Relaxed crystal structures

NaBaTiNbO6 (R3m), relaxed in HSE06:
{"group": "R3m", "cell": {"a": 5.616, "c": 13.844}, "sites": [["Ba", "3a", 0, 0, 0], ["Na", "3a", 0, 0, 0.5129], ["Ti", "3a", 0, 0, 0.2571], ["Nb", "3a", 0, 0, 0.7545], ["O", "9b", 0.8321, 0.1679, 0.1589], ["O", "9b", 0.1657, 0.8343, 0.3236]]}

NaBaTiNbO6 (Cm), relaxed in HSE06:
{"group": "Im", "cell": {"a": 5.682, "b": 5.638, "c": 7.875, "beta": 90.13}, "sites": [["Ti", "2a", 0.014, 0, 0.003], ["Nb", "2a", 0.0072, 0, 0.5037], ["Ba", "2a", 0.4977, 0, 0.2565], ["Na", "2a", 0.5306, 0, 0.7521], ["O", "2a", 0.9766, 0, 0.2596], ["O", "2a", 0.9751, 0, 0.7611], ["O", "4b", 0.2244, 0.2469, 1.0121], ["O", "4b", 0.7265, 0.2519, 1.0072]]}

Ba3Pb3TiNb4O18 (R3m), relaxed in HSE06:
{"group": "R3m", "cell": {"a": 5.705, "c": 42.092}, "sites": [["Ti", "3a", 0, 0, 0.0018], ["Pb", "3a", 0, 0, 0.3592], ["Ba", "3a", 0, 0, 0.6396], ["Nb", "3a", 0, 0, 0.7226], ["Nb", "3a", 0, 0, 0.2789], ["Pb", "3a", 0, 0, 0.0912], ["Pb", "3a", 0, 0, 0.9092], ["Nb", "3a", 0, 0, 0.4467], ["Nb", "3a", 0, 0, 0.5539], ["Ba", "3a", 0, 0, 0.8128], ["Ba", "3a", 0, 0, 0.188], ["O", "9b", 0.8332, 0.1668, 0.0268], ["O", "9b", 0.1692, 0.8308, 0.9747], ["O", "9b", 0.5023, 0.4977, 0.081], ["O", "9b", 0.4978, 0.5022, 0.9198], ["O", "9b", 0.1678, 0.8322, 0.1343], ["O", "9b", 0.8324, 0.1676, 0.8663]]}

Ba2Bi2TiNb2O12 (Fmm2), relaxed in HSE06:
{"group": "Fmm2", "cell": {"a": 5.65, "b": 33.113, "c": 5.709}, "sites": [["Ba", "8c", 0, 0.0596, 0], ["Bi", "8c", 0, 0.2129, 0.1288], ["Ti", "4a", 0, 0, 0.5138], ["Nb", "8c", 0, 0.124, 0.5159], ["O", "8b", 0.25, 0.25, 0.308], ["O", "8c", 0, 0.0598, 0.4824], ["O", "8c", 0, 0.1796, 0.4709], ["O", "8d", 0.2438, 0, 0.7285], ["O", "16e", 0.2484, 0.1192, 0.7335]]}

Ba2Bi2TiNb2O12 (R-3m), relaxed in HSE06:
{"group": "R-3m", "cell": {"a": 5.74, "c": 28.59}, "sites": [["Ba", "6c", 0, 0, 0.134], ["Bi", "6c", 0, 0, 0.4078], ["Ti", "3a", 0, 0, 0], ["Nb", "6c", 0, 0, 0.2635], ["O", "18h", 0.158, 0.842, 0.2167], ["O", "18h", 0.1618, 0.8382, 0.9607]]}

TlBaTiNbO6 (R3m), relaxed in HSE06:
{"group": "R3m", "cell": {"a": 5.732, "c": 14.158}, "sites": [["Ba", "3a", 0, 0, 0], ["Tl", "3a", 0, 0, 0.5007], ["Ti", "3a", 0, 0, 0.26], ["Nb", "3a", 0, 0, 0.7548], ["O", "9b", 0.8294, 0.1706, 0.1549], ["O", "9b", 0.1628, 0.8372, 0.3218]]}

Ba4Pb4Ti3Nb4O24 (Cm), relaxed in HSE06:
{"group": "Cm", "cell": {"a": 10.037, "b": 5.662, "c": 18.669, "beta": 91.08}, "sites": [["Ti", "2a", 0.014, 0, 0], ["Pb", "2a", 0.3608, 0, 0.0561], ["Pb", "2a", 0.6967, 0, 0.9425], ["Ti", "2a", 0.6733, 0, 0.124], ["Ti", "2a", 0.3456, 0, 0.8757], ["Ba", "2a", -0.0016, 0, 0.1837], ["Ba", "2a", 0.0052, 0, 0.8161], ["Nb", "2a", 0.3316, 0, 0.2472], ["Nb", "2a", 0.676, 0, 0.7519], ["Pb", "2a", 0.6796, 0, 0.3292], ["Pb", "2a", 0.3566, 0, 0.6699], ["Nb", "2a", 0.0072, 0, 0.3788], ["Nb", "2a", 0.0121, 0, 0.6203], ["Ba", "2a", 0.3429, 0, 0.452], ["Ba", "2a", 0.679, 0, 0.5457], ["O", "2a", 0.8094, 0, 0.0619], ["O", "4b", 0.5602, 0.2481, 0.0611], ["O", "2a", 0.1501, 0, 0.941], ["O", "4b", 0.397, 0.2528, 0.9385], ["O", "2a", 0.4759, 0, 0.1822], ["O", "4b", 0.2349, 0.2539, 0.1827], ["O", "2a", 0.4873, 0, 0.8198], ["O", "4b", 0.7405, 0.2453, 0.817], ["O", "2a", 0.1561, 0, 0.3047], ["O", "4b", 0.9031, 0.2524, 0.3057], ["O", "2a", 0.8213, 0, 0.6925], ["O", "4b", 0.0723, 0.2546, 0.6959], ["O", "2a", 0.8392, 0, 0.4244], ["O", "4b", 0.5843, 0.2497, 0.427], ["O", "2a", 0.1685, 0, 0.5724], ["O", "4b", 0.4209, 0.2528, 0.5737]]}

Li3Ba2NbN4 (C2/c), relaxed in HSE06:
{"group": "C2/c", "cell": {"a": 11.211, "b": 5.645, "c": 11.312, "beta": 121.43}, "sites": [["Nb", "4e", 0, 0.3852, 0.25], ["Li", "4e", 0, 0.8639, 0.25], ["Li", "8f", 0.3836, 0.5394, 0.4546], ["Ba", "8f", 0.2906, 0.029, 0.3893], ["N", "8f", 0.1649, 0.5876, 0.3369], ["N", "8f", -0.0001, 0.1791, 0.1125]]}

Ba2GaNbN4 (C2/c), relaxed in HSE06:
{"group": "C2/c", "cell": {"a": 12.792, "b": 5.237, "c": 12.948, "beta": 129.47}, "sites": [["Nb", "4e", 0, 0.2463, 0.25], ["Ga", "4e", 0, 0.7474, 0.25], ["Ba", "8f", 0.3323, -0.2747, 0.4174], ["N", "8f", 0.1297, 0.4955, 0.3835], ["N", "8f", 0.0687, -0.0021, 0.1915]]}

Ba2GaNbN4 (Cmc21), relaxed in HSE06:
{"group": "Cmc2_1", "cell": {"a": 6.057, "b": 12.198, "c": 7.764}, "sites": [["Nb", "4a", 0, 0.8075, 0.146], ["Ga", "4a", 0, 0.6914, 0.8598], ["N", "4a", 0, 0.6496, 0.1143], ["N", "4a", 0, 0.8541, 0.9081], ["N", "8b", 0.2494, 0.8753, 0.2581], ["Ba", "4a", 0, 0.0838, 0.0767], ["Ba", "4a", 0, 0.4318, 0.9427]]}

Li3BaSrNbN4 (Cc), relaxed in HSE06:
{"group": "Cc", "cell": {"a": 10.809, "b": 5.78, "c": 11.059, "beta": 120.12}, "sites": [["Nb", "4a", 0, 0.376, 0.25], ["Li", "4a", 0.0006, 0.8141, 0.1983], ["Li", "4a", 0.3783, 0.5426, 0.4331], ["Li", "4a", 0.6203, 0.4961, 0.0634], ["Ba", "4a", 0.2886, 0.0303, 0.3917], ["Sr", "4a", 0.714, -0.0055, 0.098], ["N", "4a", 0.1659, 0.5746, 0.3064], ["N", "4a", 0.8357, 0.5826, 0.1603], ["N", "4a", -0.0178, 0.137, 0.1151], ["N", "4a", 0.0151, 0.2463, 0.4174]]}

Li3Ba2NbN4 (Pnnm), relaxed in HSE06:
{"group": "Pnnm", "cell": {"a": 9.65, "b": 7.539, "c": 9.706}, "sites": [["Nb", "4g", 0.2178, 0.2875, 0], ["N", "8h", 0.098, 0.2243, 0.1534], ["N", "4g", 0.3693, 0.1314, 0], ["N", "4g", 0.3154, 0.5301, 0], ["Ba", "4f", 0, 0.5, 0.2941], ["Ba", "4g", 0.3701, 0.3364, 0.5], ["Li", "4g", -0.0135, 0.1514, 0.5], ["Li", "8h", 0.1537, 1.081, 0.3036]]}

Li3Ba2NbN4 (Cc), relaxed in HSE06:
{"group": "Cc", "cell": {"a": 11.137, "b": 5.77, "c": 11.332, "beta": 121.63}, "sites": [["Nb", "4a", 0, 0.3726, 0.25], ["Li", "4a", 0.0031, 0.8227, 0.2131], ["Li", "4a", 0.3789, 0.5411, 0.4467], ["Li", "4a", 0.617, 0.5096, 0.051], ["Ba", "4a", 0.2918, 0.0244, 0.3885], ["Ba", "4a", 0.7142, 1.007, 0.1072], ["N", "4a", 0.1632, 0.5771, 0.3233], ["N", "4a", 0.8355, 0.5722, 0.1534], ["N", "4a", 0.9987, 0.1423, 0.1211], ["N", "4a", 0.0007, 0.2238, 0.4028]]}
